Relaxed structures from a DFT study of interstitial H in a stack of orthorhombic Hf0.5Zr0.5O2 between TiN(111) electrodes

They can include metastable forms and reference structures, such as a clean host or a free molecule. Learned potentials proposed many of the starting structures, and made any amorphous part.

A periodic cell (HHf36N60O144Ti80Zr36, net moment 1 μB), relaxed in r2SCAN:
357
Lattice="15.1531 0 0 0 10.5307 0 -2.4378 1.1262 24.9902" pbc="T T T"
Ti 11.783 0.083 -0.002
Ti 8.758 0.152 0
Ti 1.104 2.754 0.04
Ti 4.087 2.849 0.022
Ti 10.165 2.766 0.018
Ti 1.104 8.027 0.039
Ti 4.105 8.114 0.013
Ti 10.242 8.09 -0.002
Ti 2.673 0.175 0.079
Ti 2.663 5.434 0.071
N 7.186 1.088 1.047
N 10.224 6.297 1
N 1.12 1.023 1.14
N 10.259 1.022 1.087
N 4.159 1.084 1.123
N 13.262 1.052 1.094
N 2.604 3.677 1.139
N 5.651 3.724 1.073
N 8.697 3.699 1.061
N 11.73 3.664 1.065
N 14.746 3.668 1.098
N 1.119 6.29 1.138
N 4.149 6.345 1.121
N 7.179 6.348 1.063
N 13.245 6.296 1.071
N 2.61 8.943 1.143
N 8.698 8.942 1.067
N 11.749 8.917 1.095
N 14.761 8.938 1.121
N 5.66 8.985 1.095
Ti 10.22 4.582 2.243
Ti 8.698 7.19 2.227
Ti 2.627 1.949 2.337
Ti 8.69 1.933 2.264
Ti 11.745 1.929 2.277
Ti 14.752 1.918 2.319
Ti 5.661 1.956 2.269
Ti 13.25 4.536 2.276
Ti 1.122 4.556 2.325
Ti 4.147 4.576 2.321
Ti 7.187 4.559 2.255
Ti 2.624 7.209 2.338
Ti 5.665 7.227 2.262
Ti 11.74 7.191 2.262
Ti 14.751 7.175 2.32
Ti 1.111 9.829 2.327
Ti 4.161 9.841 2.32
Ti 7.188 9.832 2.264
Ti 10.223 9.837 2.303
Ti 13.254 9.8 2.293
N 5.67 0.2 3.513
N 8.712 0.182 3.503
N 11.74 0.169 3.531
N 7.188 2.818 3.497
N 10.223 2.807 3.509
N 13.242 2.803 3.542
N 8.711 5.446 3.486
N 11.729 5.432 3.508
N 5.667 5.458 3.509
N 4.147 8.073 3.55
N 7.196 8.081 3.497
N 10.224 8.062 3.507
N 13.236 8.063 3.545
N 2.628 0.172 3.568
N 14.752 0.175 3.564
N 1.11 2.806 3.573
N 4.143 2.812 3.552
N 2.626 5.435 3.571
N 14.749 5.433 3.555
N 1.109 8.07 3.571
Ti 7.203 1.035 4.713
Ti 8.714 3.689 4.709
Ti 7.188 6.316 4.703
Ti 10.217 6.336 4.748
Ti 8.705 8.95 4.72
Ti 1.128 1.045 4.836
Ti 13.215 1.025 4.799
Ti 4.144 1.052 4.788
Ti 10.21 1.067 4.758
Ti -0.407 3.687 4.782
Ti 2.645 3.695 4.822
Ti 5.657 3.679 4.756
Ti 11.721 3.692 4.781
Ti 1.129 6.308 4.831
Ti 4.144 6.309 4.796
Ti 13.213 6.29 4.779
Ti -0.399 8.955 4.787
Ti 2.643 8.954 4.819
Ti 5.677 8.956 4.756
Ti 11.722 8.952 4.791
N 5.71 1.946 5.936
N 8.709 1.926 5.928
N 10.215 4.541 5.935
N 7.201 4.582 5.872
N 5.682 7.209 5.931
N 8.704 7.186 5.929
N 10.214 9.817 5.943
N 7.197 9.871 5.907
N -0.424 1.927 6.002
N 2.653 1.901 6.011
N 11.726 1.945 5.963
N 4.17 4.542 5.991
N 1.114 4.569 6
N 13.193 4.589 5.996
N -0.427 7.19 5.987
N 2.641 7.169 5.996
N 11.72 7.214 5.962
N 1.108 9.829 5.999
N 4.174 9.816 5.959
N 13.197 9.852 5.997
Ti 7.236 2.869 7.013
Ti 5.738 5.43 7.005
Ti 8.697 5.403 7.041
Ti 7.201 8.122 6.987
Ti 5.665 10.74 7.025
Ti 8.705 10.699 7.045
Ti 1.108 2.825 7.138
Ti 4.224 2.792 7.148
Ti 10.221 2.773 7.111
Ti 13.257 2.861 7.106
Ti -0.457 5.424 7.109
Ti 11.646 5.499 7.093
Ti 1.094 8.085 7.136
Ti 4.208 8.095 7.114
Ti 10.224 8.06 7.111
Ti 13.257 8.111 7.075
Ti -0.459 10.694 7.113
Ti 11.658 10.769 7.125
Ti 2.669 5.384 7.17
Ti 2.69 10.624 7.172
O 5.829 9.014 8.138
O 5.854 3.689 8.191
O 7.172 6.362 8.157
O 1.234 1.112 8.336
O -0.529 3.551 8.412
O 8.716 3.629 8.434
O 1.17 6.404 8.354
O -0.613 8.797 8.442
O 4.243 0.932 8.484
O 9.893 1.033 8.518
O 9.958 6.276 8.472
O 8.723 8.826 8.467
H 12.282 10.372 8.802
Zr 2.675 2.278 9.55
Zr 10.468 4.481 9.566
Zr 0.75 4.735 9.573
Zr 2.61 7.567 9.572
Zr 10.449 9.765 9.61
Zr 0.699 10.003 9.571
Zr 8.075 1.861 9.728
Zr 13.085 1.666 9.843
Zr 4.92 4.433 9.837
Zr 13.109 7.001 9.828
Zr 8.106 7.114 9.775
Zr 4.825 9.665 9.783
O 6.648 0.598 10.612
O 6.632 3.179 10.726
O 11.716 3.185 10.707
O 6.656 5.845 10.698
O 6.621 8.44 10.71
O 11.728 8.467 10.698
O 11.706 5.825 10.816
O 11.668 0.559 10.903
O 1.759 0.731 11.003
O 1.369 3.283 10.982
O -0.811 5.54 11.038
O 1.768 5.994 11.033
O 1.298 8.563 11.021
O 9.149 0.511 11.075
O 9.184 3.129 11.125
O 9.17 5.786 11.082
O -0.838 10.777 11.069
O 4 2.911 11.164
O 9.197 8.406 11.155
O 3.947 8.166 11.251
O 14.022 2.775 11.409
O 13.977 8.025 11.513
O 4.392 5.425 11.649
O 4.37 10.709 11.594
Hf 7.73 9.75 11.941
Hf 5.524 1.803 12.003
Hf 12.903 4.396 12.024
Hf 7.743 4.478 11.963
Hf 5.508 7.085 12.019
Hf 10.542 1.856 12.077
Hf 10.586 7.104 12.065
Hf 12.887 9.672 12.086
Hf 0.473 1.8 12.203
Hf 2.703 4.45 12.169
Hf 0.465 7.061 12.225
Hf 2.692 9.707 12.152
O 6.885 0.667 13.239
O 6.455 3.303 13.26
O 11.518 3.261 13.293
O 6.892 5.936 13.27
O 11.902 5.876 13.308
O 11.504 8.522 13.304
O 6.451 8.572 13.257
O 11.886 0.616 13.359
O 1.428 3.164 13.471
O 1.765 5.795 13.503
O 1.421 8.433 13.493
O 1.763 11.071 13.488
O 8.856 3.989 13.742
O 8.837 9.266 13.746
O 9.507 1.358 13.808
O -1.248 3.957 13.842
O 9.523 6.622 13.792
O -0.618 1.273 13.911
O 4.53 1.41 13.909
O 3.771 3.953 13.936
O -0.609 6.537 13.945
O 4.531 6.683 13.937
O -1.267 9.237 13.901
O 3.763 9.232 13.942
Zr 7.82 2.247 14.569
Zr 12.886 2.197 14.628
Zr 10.507 4.84 14.595
Zr 5.452 4.872 14.559
Zr 7.828 7.51 14.561
Zr 12.894 7.468 14.634
Zr 5.444 10.13 14.557
Zr 10.486 10.104 14.613
Zr 2.834 2.168 14.727
Zr 2.827 7.439 14.737
Zr 0.388 4.787 14.759
Zr 0.401 10.064 14.757
O 6.479 3.492 15.846
O 6.473 8.752 15.847
O 6.859 0.845 15.853
O 11.873 0.851 15.919
O 11.52 3.48 15.878
O 6.867 6.109 15.86
O 11.875 6.111 15.892
O 11.517 8.745 15.883
O 1.762 0.857 16.011
O 1.43 3.478 16.034
O 1.762 6.123 16.021
O 1.422 8.747 16.044
O 8.872 2.822 16.341
O 8.874 8.089 16.333
O -1.226 2.805 16.403
O 4.439 5.43 16.364
O 9.494 5.434 16.374
O -1.24 8.06 16.429
O 4.437 10.699 16.363
O 9.483 10.705 16.386
O 3.824 2.808 16.456
O -0.626 5.434 16.495
O 3.82 8.078 16.46
O -0.628 10.705 16.491
Hf 5.501 1.893 17.106
Hf 10.507 1.901 17.148
Hf 7.827 4.523 17.131
Hf 5.499 7.157 17.099
Hf 10.513 7.168 17.13
Hf 7.815 9.792 17.129
Hf 2.803 4.541 17.221
Hf 12.857 4.517 17.173
Hf 2.803 9.804 17.223
Hf 12.854 9.787 17.177
Hf 0.417 1.894 17.263
Hf 0.416 7.159 17.271
O 6.499 3.233 18.403
O 11.504 3.264 18.44
O 6.826 5.877 18.43
O 11.854 5.896 18.442
O 6.484 8.503 18.418
O 11.5 8.523 18.438
O 6.822 11.143 18.442
O 1.741 5.814 18.527
O 1.743 11.086 18.518
O 11.847 11.155 18.466
O 1.435 3.188 18.591
O 1.438 8.454 18.595
O 4.436 1.348 18.791
O 4.431 6.615 18.776
O 9.467 1.386 18.888
O -1.266 3.98 18.915
O 3.825 3.96 18.923
O 8.835 3.995 18.921
O 9.468 6.633 18.863
O 3.822 9.233 18.932
O -1.267 9.251 18.92
O 8.832 9.264 18.886
O -0.628 1.348 19.006
O -0.625 6.612 19.015
Zr 7.828 2.227 19.743
Zr 12.862 2.242 19.727
Zr 5.448 4.87 19.668
Zr 10.476 4.891 19.699
Zr 7.833 7.477 19.704
Zr 12.858 7.513 19.722
Zr 5.436 10.147 19.69
Zr 10.46 10.145 19.714
Zr 2.874 2.164 19.777
Zr 0.377 4.81 19.795
Zr 2.887 7.427 19.781
Zr 0.382 10.077 19.789
O 1.694 0.952 21.039
O 6.428 3.55 20.996
O 11.409 3.544 21.061
O 4.194 5.779 21.111
O 1.701 6.215 21.055
O 6.762 6.151 21.097
O 11.875 6.174 21.062
O 6.421 8.788 21.062
O 11.438 8.818 21.059
O 4.178 11.041 21.132
O 6.732 11.43 21.103
O 11.897 11.445 21.093
O 1.407 3.592 21.241
O 1.396 8.854 21.241
O 8.918 8.205 21.328
O -1.264 2.976 21.409
O 3.867 3.091 21.424
O 9.396 5.622 21.378
O -1.258 8.238 21.409
O 3.859 8.341 21.432
O 9.413 10.911 21.369
O 8.841 2.928 21.473
O -0.722 5.522 21.489
O -0.707 10.789 21.488
Hf 7.886 9.801 22.123
Hf 0.279 1.938 22.178
Hf 5.329 2.002 22.22
Hf 7.87 4.617 22.171
Hf 2.846 4.738 22.231
Hf 0.27 7.19 22.19
Hf 5.346 7.23 22.217
Hf 2.826 9.968 22.22
Hf 10.482 2.011 22.267
Hf 12.787 4.641 22.278
Hf 10.463 7.26 22.275
Hf 12.81 9.892 22.262
O 12.21 3.039 23.625
O 4.616 5.686 23.609
O 11.087 5.653 23.587
O 12.235 8.313 23.628
O 10.982 10.948 23.625
O 4.754 11.066 23.646
O 6.361 3.059 23.657
O 1.638 5.753 23.667
O 1.636 11.034 23.655
O 7.779 11.003 23.768
O 0.213 3.058 23.851
O 0.223 8.334 23.853
Ti 10.79 3.929 24.918
Ti 4.739 4.018 24.916
Ti 9.323 6.508 24.915
Ti 6.205 6.581 24.924
Ti 10.849 9.204 24.935
Ti 4.691 9.286 24.915
Ti 3.222 1.304 24.98
Ti 12.335 1.3 24.963
Ti 3.235 6.599 24.962
Ti 12.349 6.572 24.951

A periodic cell (HHf36N60O144Ti80Zr36), relaxed in r2SCAN:
357
Lattice="15.1531 0 0 0 10.5307 0 -2.4378 1.1262 24.9902" pbc="T T T"
Ti 11.84 0.096 0.005
Ti 8.824 0.163 0.005
Ti 1.168 2.778 0.021
Ti 10.222 2.777 0.028
Ti 4.151 2.861 0.018
Ti 1.17 8.046 0.026
Ti 4.166 8.126 0.01
Ti 10.309 8.104 0.01
Ti 2.746 0.195 0.064
Ti 2.737 5.456 0.057
N 10.29 6.317 1.014
N 1.185 1.045 1.118
N 10.321 1.038 1.096
N 4.234 1.101 1.113
N 7.256 1.101 1.052
N 13.319 1.066 1.087
N 2.671 3.698 1.123
N 5.723 3.736 1.07
N 8.761 3.712 1.075
N 11.788 3.678 1.074
N 14.804 3.689 1.083
N 1.184 6.313 1.12
N 13.304 6.313 1.072
N 4.225 6.36 1.111
N 7.252 6.361 1.069
N 11.813 8.931 1.107
N 2.679 8.962 1.13
N 5.732 8.996 1.085
N 8.77 8.959 1.082
N 14.822 8.959 1.107
Ti 10.283 4.603 2.247
Ti 8.764 7.206 2.242
Ti 8.756 1.946 2.278
Ti 11.805 1.948 2.282
Ti 14.814 1.937 2.29
Ti 2.699 1.967 2.319
Ti 5.731 1.97 2.269
Ti 1.188 4.574 2.304
Ti 4.217 4.594 2.308
Ti 7.257 4.574 2.266
Ti 13.315 4.559 2.278
Ti 2.698 7.221 2.322
Ti 5.733 7.243 2.258
Ti 11.798 7.209 2.279
Ti 14.813 7.198 2.306
Ti 1.175 9.84 2.299
Ti 7.258 9.843 2.272
Ti 13.323 9.816 2.292
Ti 4.234 9.862 2.307
Ti 10.292 9.857 2.313
N -0.332 0.198 3.531
N 2.705 0.189 3.544
N 5.739 0.213 3.516
N 8.778 0.197 3.517
N 11.803 0.185 3.534
N 1.179 2.831 3.543
N 4.209 2.826 3.545
N 7.251 2.831 3.503
N 10.285 2.822 3.52
N 13.302 2.833 3.525
N -0.342 5.46 3.537
N 5.733 5.471 3.509
N 8.781 5.465 3.502
N 11.793 5.457 3.518
N 1.178 8.087 3.545
N 4.22 8.09 3.538
N 7.265 8.098 3.506
N 10.296 8.079 3.527
N 13.304 8.085 3.548
N 2.695 5.452 3.551
Ti 7.267 1.048 4.728
Ti 8.77 3.701 4.716
Ti 7.247 6.333 4.71
Ti 8.781 8.972 4.736
Ti 1.216 1.079 4.769
Ti 4.213 1.069 4.786
Ti 10.279 1.078 4.791
Ti 13.28 1.079 4.75
Ti -0.339 3.698 4.756
Ti 2.711 3.725 4.801
Ti 5.716 3.688 4.756
Ti 11.774 3.721 4.782
Ti 1.183 6.32 4.783
Ti 4.211 6.323 4.789
Ti 10.288 6.342 4.774
Ti 13.292 6.334 4.798
Ti -0.329 8.976 4.786
Ti 2.711 8.977 4.787
Ti 5.746 8.965 4.754
Ti 11.802 8.969 4.807
N 8.763 1.942 5.949
N -0.352 1.99 5.938
N 5.76 1.955 5.946
N 7.255 4.6 5.883
N 5.741 7.22 5.93
N 8.768 7.21 5.944
N 1.205 9.84 5.925
N 7.258 9.884 5.926
N 2.714 1.911 5.996
N 11.789 1.95 5.963
N 4.223 4.547 5.984
N 1.183 4.584 5.969
N 10.28 4.562 5.951
N 13.254 4.612 5.988
N -0.356 7.234 5.993
N 2.701 7.186 5.955
N 11.816 7.248 5.994
N 4.234 9.833 5.957
N 10.296 9.842 5.966
N 13.32 9.88 5.998
Ti 7.27 2.887 7.022
Ti 5.776 5.436 7.007
Ti 8.761 5.424 7.047
Ti 7.25 8.133 6.994
Ti 5.713 10.746 7.043
Ti -0.267 10.813 6.975
Ti 1.149 2.829 7.109
Ti 4.259 2.796 7.145
Ti 10.273 2.826 7.098
Ti 13.303 2.888 7.089
Ti -0.372 5.44 7.066
Ti 2.72 5.413 7.149
Ti 11.724 5.54 7.129
Ti 1.211 8.062 7.073
Ti 4.257 8.1 7.115
Ti 10.3 8.082 7.133
Ti 8.772 10.719 7.065
Ti 11.832 10.752 7.098
Ti 13.362 8.163 7.164
Ti 2.705 10.594 7.181
O 5.874 3.706 8.206
O 7.221 6.365 8.155
O 5.86 9.015 8.153
O 1.193 1.084 8.308
O 1.16 6.386 8.323
O -0.468 3.59 8.35
O 8.738 3.64 8.425
O 4.257 0.918 8.484
O 10.011 6.269 8.483
O 8.731 8.806 8.483
O 9.729 1.046 8.658
H 12.162 10.411 8.852
O 14.259 8.33 9.04
Zr 2.646 2.19 9.544
Zr 0.502 9.892 9.506
Zr 10.424 4.473 9.593
Zr 0.802 4.71 9.55
Zr 2.575 7.547 9.559
Zr 10.384 9.757 9.634
Zr 8.017 1.852 9.756
Zr 4.886 4.428 9.839
Zr 8.036 7.13 9.818
Zr 4.808 9.649 9.791
Zr 12.979 1.618 9.858
Zr 13.055 6.964 9.851
O 6.585 0.583 10.622
O 11.649 3.132 10.715
O 6.583 5.842 10.696
O 6.567 8.432 10.737
O 11.664 8.431 10.711
O 6.571 3.178 10.751
O 11.58 0.526 10.939
O 1.623 0.654 10.94
O 11.615 5.745 10.914
O 1.342 3.238 10.963
O -0.842 5.505 11.013
O 1.744 5.96 11.031
O 1.2 8.505 10.991
O 9.069 0.514 11.149
O 3.95 2.9 11.146
O 9.127 3.134 11.13
O 9.09 5.793 11.079
O -0.944 10.73 11.055
O 9.144 8.408 11.183
O 3.886 8.159 11.258
O 13.97 2.749 11.373
O 4.268 10.723 11.56
O 4.347 5.395 11.667
O 13.797 7.896 11.775
Hf 5.458 1.787 12.012
Hf 12.857 4.368 12.02
Hf 7.682 4.472 11.981
Hf 5.436 7.07 12.037
Hf 7.676 9.74 11.985
Hf 10.472 1.843 12.105
Hf 10.536 7.084 12.088
Hf 12.811 9.639 12.122
Hf 2.599 9.683 12.107
Hf 0.416 1.773 12.172
Hf 2.653 4.424 12.175
Hf 0.398 7.018 12.227
O 6.814 0.654 13.255
O 6.395 3.291 13.274
O 11.467 3.256 13.3
O 6.83 5.926 13.279
O 11.405 8.525 13.331
O 6.382 8.555 13.277
O 11.824 0.612 13.377
O 11.867 5.875 13.354
O 1.372 3.145 13.453
O 1.713 5.779 13.496
O 1.344 8.431 13.47
O 1.712 11.066 13.454
O 8.802 3.976 13.748
O 9.451 1.349 13.845
O -1.295 3.942 13.833
O 9.46 6.602 13.803
O 8.762 9.259 13.783
O -0.67 1.266 13.892
O 4.469 1.39 13.907
O 3.713 3.936 13.947
O 4.467 6.666 13.949
O 3.693 9.223 13.922
O -0.617 6.526 14.025
O -1.365 9.265 13.985
Zr 7.758 2.236 14.585
Zr 12.835 2.181 14.63
Zr 10.461 4.83 14.608
Zr 5.395 4.858 14.571
Zr 7.771 7.497 14.579
Zr 12.85 7.453 14.622
Zr 5.37 10.108 14.571
Zr 10.434 10.089 14.634
Zr 2.773 2.15 14.718
Zr 2.755 7.436 14.721
Zr 0.349 10.06 14.744
Zr 0.338 4.765 14.762
O 6.802 0.831 15.866
O 11.822 0.835 15.924
O 6.425 3.48 15.856
O 11.468 3.462 15.884
O 6.812 6.095 15.869
O 11.832 6.097 15.908
O 6.414 8.737 15.861
O 11.459 8.724 15.899
O 1.709 0.834 15.994
O 1.383 3.452 16.026
O 1.725 6.099 16.015
O 1.363 8.726 16.024
O -1.277 2.79 16.399
O 8.816 2.81 16.358
O 4.4 5.409 16.387
O 9.446 5.422 16.387
O 8.816 8.072 16.353
O 4.381 10.683 16.376
O 9.434 10.69 16.414
O 3.769 2.786 16.459
O -0.659 5.398 16.52
O -1.305 8.03 16.46
O 3.762 8.062 16.453
O -0.671 10.692 16.495
Hf 5.446 1.881 17.117
Hf 7.777 4.513 17.139
Hf 5.443 7.147 17.107
Hf 10.469 7.156 17.14
Hf 7.76 9.779 17.141
Hf 10.457 1.888 17.156
Hf 2.751 4.523 17.216
Hf 12.804 4.509 17.174
Hf 2.742 9.783 17.217
Hf 12.809 9.77 17.171
Hf 0.369 1.881 17.253
Hf 0.363 7.138 17.256
O 6.447 3.227 18.406
O 11.452 3.257 18.446
O 6.78 5.872 18.438
O 11.808 5.887 18.449
O 6.43 8.496 18.428
O 1.701 5.81 18.523
O 11.448 8.516 18.451
O 1.699 11.084 18.506
O 6.774 11.135 18.455
O 11.804 11.147 18.461
O 1.386 3.185 18.578
O 1.388 8.45 18.57
O 4.396 1.344 18.817
O 4.389 6.615 18.797
O 9.427 1.377 18.906
O -1.32 3.975 18.918
O 3.773 3.958 18.929
O 8.784 3.987 18.931
O 9.424 6.623 18.882
O 3.767 9.234 18.933
O -1.321 9.25 18.925
O 8.779 9.257 18.902
O -0.669 1.345 19.001
O -0.663 6.609 19.017
Zr 7.777 2.218 19.741
Zr 12.82 2.234 19.721
Zr 5.402 4.862 19.673
Zr 10.431 4.881 19.704
Zr 7.782 7.47 19.709
Zr 12.818 7.506 19.721
Zr 5.386 10.136 19.703
Zr 10.423 10.134 19.712
Zr 2.82 2.164 19.771
Zr 0.328 4.806 19.782
Zr 2.823 7.422 19.768
Zr 0.331 10.073 19.773
O 6.385 3.54 20.992
O 1.65 11.47 21.032
O 11.371 3.535 21.074
O 4.163 5.751 21.141
O 6.727 6.14 21.109
O 1.655 6.203 21.05
O 11.834 6.166 21.054
O 6.38 8.782 21.07
O 11.396 8.809 21.077
O 6.707 11.422 21.117
O 11.86 11.439 21.076
O 1.374 3.578 21.213
O 1.36 8.837 21.203
O 4.158 11.017 21.175
O 8.867 8.193 21.339
O -1.295 2.967 21.401
O 3.826 3.06 21.421
O 9.361 5.603 21.399
O -1.294 8.23 21.405
O 3.817 8.313 21.416
O 9.391 10.89 21.384
O 8.798 2.911 21.476
O -0.757 5.511 21.481
O -0.745 10.776 21.48
Hf 7.851 9.798 22.133
Hf 0.234 1.929 22.171
Hf 5.311 2.013 22.237
Hf 7.827 4.592 22.184
Hf 2.799 4.705 22.206
Hf 0.226 7.185 22.18
Hf 5.308 7.231 22.221
Hf 2.778 9.941 22.193
Hf 10.443 1.994 22.253
Hf 12.755 4.641 22.277
Hf 10.417 7.244 22.258
Hf 12.771 9.898 22.267
O 6.422 3.082 23.64
O 12.257 3.057 23.635
O 4.724 5.711 23.631
O 11.101 5.669 23.589
O 12.292 8.332 23.648
O 11.03 10.948 23.613
O 1.705 5.758 23.674
O 1.701 11.037 23.66
O 4.854 11.078 23.675
O 0.281 3.077 23.831
O 0.291 8.35 23.832
O 7.848 11.012 23.776
Ti 12.396 1.321 24.946
Ti 10.838 3.947 24.914
Ti 4.811 4.04 24.911
Ti 9.382 6.519 24.928
Ti 6.278 6.593 24.937
Ti 12.411 6.589 24.937
Ti 10.907 9.213 24.942
Ti 4.772 9.305 24.911
Ti 3.3 1.319 24.978
Ti 3.31 6.612 24.964
